Relaxed surfaces of CdTi4N3 (P63/mmc)

Miller indices refer to the conventional cell with roughly a = 3.0 Å, c = 24.0 Å. A slab's termination, or an adsorbate's site, needn't be the most stable one. Unless it was free, the lattice is the bulk crystal's, which may come from another functional.

A (0001) slab (2 Cd, 6 N and 8 Ti atoms), relaxed in r2SCAN with the first 9 atoms held:
16
Lattice="3.0149 0 0 -1.5075 2.611 0 0 0 36.2385" pbc="T T F"
Ti 1.507 0.87 12.135
N 0 1.741 13.352
Ti 0 0 14.442
Cd 1.507 0.87 16.893
Ti 0 0 19.345
N 0 1.741 20.434
Ti 1.507 0.87 21.652
N 0 0 22.891
Ti 0 1.741 24.13
Ti 0 0 7.332
N 1.507 0.87 8.438
Ti 0 1.741 9.645
N 0 0 10.894
N 1.507 0.87 25.349
Ti 0 0 26.447
Cd 0 1.741 28.879

A (10-12) slab (10 Cd, 30 N and 40 Ti atoms), relaxed in r2SCAN:
80
Lattice="3.0149 0 0 0 24.5519 0 0 0 31.5159" pbc="T T F"
Ti 0 19.919 7.657
Cd 0 17.045 8.387
N 1.507 20.902 8.447
Ti 1.507 14.555 9.078
N 0 13.333 9.49
Ti 0 21.723 9.73
Ti 1.507 19.301 9.898
Ti 1.507 12.039 10.296
N 0 10.651 10.707
N 1.507 22.804 10.686
Cd 1.507 16.652 11.138
N 0 20.193 11.052
Ti 1.507 9.394 11.399
Ti 0 14.139 11.49
N 0 7.934 11.752
Ti 0 23.655 11.829
N 1.507 12.874 12.147
Ti 1.507 21.173 12.16
Ti 1.507 6.736 12.352
Ti 0 18.784 12.521
Cd 0 4.174 12.57
Ti 0 11.526 12.725
N 1.507 0.273 12.752
N 1.507 10.105 13.245
N 0 22.252 13.219
N 1.507 19.637 13.614
Ti 0 1.175 13.744
Ti 0 8.671 13.817
Cd 0 16.085 13.767
Ti 1.507 13.556 14.064
N 1.507 7.31 14.331
Ti 1.507 23.33 14.337
N 0 12.314 14.688
Ti 0 20.706 14.682
Ti 0 6.044 14.89
Cd 1.507 3.444 15.119
Ti 1.507 18.26 15.143
Ti 1.507 10.908 15.221
N 0 24.38 15.345
N 0 9.499 15.758
N 1.507 21.775 15.758
N 0 19.17 16.171
Ti 1.507 8.09 16.295
Ti 1.507 0.738 16.373
Cd 1.507 15.554 16.397
Ti 0 12.954 16.626
N 0 6.685 16.828
Ti 0 22.844 16.834
N 1.507 11.689 17.185
Ti 1.507 20.221 17.178
Ti 1.507 5.442 17.452
Cd 0 2.914 17.749
Ti 0 10.327 17.699
Ti 0 17.823 17.771
N 1.507 23.913 17.902
N 1.507 8.893 18.271
N 0 21.298 18.297
Ti 0 7.472 18.791
N 1.507 18.725 18.764
Cd 0 14.825 18.946
Ti 0 0.214 18.995
Ti 1.507 12.263 19.164
N 1.507 6.124 19.369
Ti 1.507 22.377 19.356
Ti 0 19.896 19.687
N 0 11.064 19.764
Ti 0 4.86 20.026
Ti 1.507 9.604 20.117
Cd 1.507 2.346 20.378
N 0 23.357 20.464
N 0 8.348 20.808
N 1.507 20.747 20.83
Ti 1.507 6.96 21.22
Ti 1.507 24.249 21.617
Ti 0 21.827 21.786
N 0 5.665 22.026
Ti 1.507 4.443 22.438
Cd 0 1.953 23.129
N 1.507 22.648 23.069
Ti 0 23.631 23.859

A (10-10) slab (8 Cd, 24 N and 32 Ti atoms), relaxed in r2SCAN with the first 40 atoms held:
64
Lattice="3.0149 0 0 0 23.9901 0 0 0 29.4957" pbc="T T F"
Ti 1.507 1.239 11.702
Ti 1.507 10.756 11.702
N 1.507 14.452 11.702
N 1.507 21.534 11.702
N 0 2.457 12.572
N 0 9.538 12.572
Ti 0 13.234 12.572
Cd 0 17.993 12.572
Ti 0 22.751 12.572
N 1.507 0 13.442
Ti 1.507 3.546 13.442
Ti 1.507 8.449 13.442
N 1.507 11.995 13.442
Ti 1.507 15.541 13.442
Ti 1.507 20.444 13.442
Ti 0 1.239 14.313
Cd 0 5.998 14.313
Ti 0 10.756 14.313
N 0 14.452 14.313
N 0 21.534 14.313
N 1.507 2.457 15.183
N 1.507 9.538 15.183
Ti 1.507 13.234 15.183
Cd 1.507 17.993 15.183
Ti 1.507 22.751 15.183
N 0 0 16.053
Ti 0 3.546 16.053
Ti 0 8.449 16.053
N 0 11.995 16.053
Ti 0 15.541 16.053
Ti 0 20.444 16.053
Ti 1.507 1.239 16.924
Cd 1.507 5.998 16.924
Ti 1.507 10.756 16.924
N 1.507 14.452 16.924
N 1.507 21.534 16.924
N 0 2.457 17.794
N 0 9.538 17.794
Ti 0 13.234 17.794
Ti 0 22.751 17.794
Cd 0 17.993 7.342
Ti 1.507 15.46 8.388
Ti 1.507 20.525 8.388
N 0 14.324 9.031
N 0 21.661 9.031
Cd 1.507 17.993 9.994
Ti 1.507 13.207 10.093
Ti 1.507 22.778 10.093
N 0 0.096 10.79
N 0 11.899 10.79
Ti 0 15.542 10.793
Ti 0 20.443 10.793
Ti 1.507 3.547 18.703
Ti 1.507 8.448 18.703
N 1.507 12.091 18.706
N 1.507 23.894 18.706
Ti 0 1.212 19.402
Ti 0 10.783 19.402
Cd 0 5.998 19.501
N 1.507 2.329 20.465
N 1.507 9.666 20.465
Ti 0 3.465 21.108
Ti 0 8.53 21.108
Cd 1.507 5.998 22.154

A (10-11) slab (8 Cd, 24 N and 32 Ti atoms), relaxed in r2SCAN with the first 38 atoms held:
64
Lattice="3.0149 0 0 1.5075 24.1318 0 0 0 29.5762" pbc="T T F"
N 3.015 8.729 11.627
Ti 3.015 12.403 12.026
N 1.507 20.748 12.059
Ti 1.507 7.552 12.374
Ti 3.015 0.29 12.459
Cd 3.015 17.134 12.541
N 1.507 11.077 12.758
Cd 3.015 5.021 12.974
Ti 1.507 14.602 13.141
Ti 3.015 21.864 13.056
N 1.507 1.406 13.456
Ti 3.015 9.751 13.489
Ti 1.507 19.477 13.672
N 3.015 13.425 13.889
N 1.507 23.002 14.055
N 1.507 8.447 14.222
Ti 3.015 2.395 14.439
Ti 1.507 12.12 14.622
N 3.015 20.465 14.655
Ti 3.015 7.27 14.97
Ti 1.507 0.007 15.055
Cd 1.507 16.851 15.137
N 3.015 10.795 15.353
Cd 1.507 4.738 15.57
Ti 3.015 14.32 15.737
Ti 1.507 21.582 15.652
N 3.015 1.124 16.052
Ti 1.507 9.469 16.085
Ti 3.015 19.194 16.268
N 1.507 13.143 16.484
N 3.015 22.719 16.651
N 3.015 8.164 16.818
Ti 1.507 2.113 17.035
Ti 3.015 11.838 17.218
N 1.507 20.183 17.251
Ti 1.507 6.987 17.565
Ti 1.507 23.857 17.65
N 1.507 10.512 17.949
Cd 3.015 17.699 7.352
Ti 1.507 15.065 8.12
N 3.015 13.863 8.632
Ti 1.507 20.107 8.657
N 3.015 21.169 9.419
Ti 1.507 12.648 9.571
Cd 1.507 17.412 9.982
N 3.015 11.291 10.166
Ti 3.015 14.888 10.518
Ti 1.507 22.163 10.596
Ti 1.507 10.114 11.024
Ti 3.015 19.764 11.036
N 1.507 13.689 11.31
N 3.015 23.384 11.436
Ti 3.015 21.4 18.127
Cd 3.015 4.433 18.174
N 1.507 0.827 18.629
Ti 3.015 9.185 18.552
N 1.507 22.358 19.215
N 1.507 7.967 19.48
Ti 3.015 1.833 19.685
Ti 3.015 6.768 19.994
Ti 3.015 23.545 20.083
Cd 1.507 4.284 20.913
N 3.015 0.365 21.266
Ti 1.507 1.441 21.955
